Relaxed crystal structures

Ba5Zn2(BO3)4F2 (C2/c), relaxed in HSE06:
{"group": "C2/c", "cell": {"a": 25.708, "b": 7.343, "c": 8.057, "beta": 105.61}, "sites": [["Ba", "4e", 0, 0.0694, 0.25], ["Ba", "8f", 0.0747, 0.3907, 0.6636], ["Ba", "8f", 0.168, 0.0927, 0.4039], ["Zn", "8f", 0.1902, 0.3477, 0.0179], ["B", "8f", 0.0762, 0.1944, 0.0287], ["B", "8f", 0.2252, 0.347, 0.726], ["O", "8f", 0.0232, 0.2474, 0.9608], ["O", "8f", 0.089, 0.0221, 0.092], ["O", "8f", 0.1152, 0.3231, 0.0229], ["O", "8f", 0.1822, 0.2762, 0.7754], ["O", "8f", 0.2176, 0.4086, 0.5596], ["O", "8f", 0.2236, 0.1468, 0.165], ["F", "8f", 0.0775, 0.3123, 0.3514]]}

CaHf(BO3)2 (R-3), relaxed in HSE06:
{"group": "R-3", "cell": {"a": 4.922, "c": 16.178}, "sites": [["Ca", "3a", 0, 0, 0], ["Hf", "3b", 0, 0, 0.5], ["B", "6c", 0, 0, 0.2426], ["O", "18f", 0.0385, 0.4072, 0.9099]]}

Sr2Ca(BO3)2 (C2/m), relaxed in HSE06:
{"group": "C2/m", "cell": {"a": 9.267, "b": 5.284, "c": 6.471, "beta": 118.93}, "sites": [["Sr", "4i", 0.2043, 0, 0.6821], ["Ca", "2a", 0, 0, 0], ["B", "4i", 0.4515, 0, 0.2515], ["O", "4i", 0.2834, 0, 0.1494], ["O", "8j", 0.0389, 0.2756, 0.2976]]}

Sr2Ca(BO3)2 (C2/c), relaxed in HSE06:
{"group": "C2/c", "cell": {"a": 10.199, "b": 8.581, "c": 6.605, "beta": 95.79}, "sites": [["Ca", "4e", 0, 0.5924, 0.25], ["Sr", "8f", 0.8271, 0.0739, 0.8852], ["B", "8f", 0.126, 0.2646, 0.1035], ["O", "8f", 0.1309, 0.4257, 0.0822], ["O", "8f", 0.0654, 0.1774, 0.9448], ["O", "8f", 0.1846, 0.1943, 0.2755]]}

Sr6ScGa(BO3)6 (R-3), relaxed in HSE06:
{"group": "R-3", "cell": {"a": 12.102, "c": 9.048}, "sites": [["Sr", "18f", 0.0404, 0.4712, 0.305], ["Sc", "3a", 0, 0, 0], ["Ga", "3b", 0, 0, 0.5], ["B", "18f", 0.054, 0.1879, 0.2371], ["O", "18f", 0.0067, 0.2627, 0.1896], ["O", "18f", 0.0319, 0.8788, 0.1426], ["O", "18f", 0.045, 0.1563, 0.3853]]}
